Relaxed crystal structures

W2Cr3Ga (P63/mmc), relaxed in revTPSS:
{"group": "P6_3/mmc", "cell": {"a": 4.737, "c": 8.031}, "sites": [["W", "4f", "1/3", "2/3", 0.0656], ["Ga", "2a", 0, 0, 0], ["Cr", "6h", 0.8256, 0.6512, 0.25]]}

W2Cr3Ga (P-3m1), relaxed in revTPSS:
{"group": "P-3m1", "cell": {"a": 4.22, "c": 5.18}, "sites": [["Ga", "1a", 0, 0, 0], ["Cr", "1b", 0, 0, 0.5], ["Cr", "2d", "1/3", "2/3", 0.1802], ["W", "2d", "1/3", "2/3", 0.6775]]}
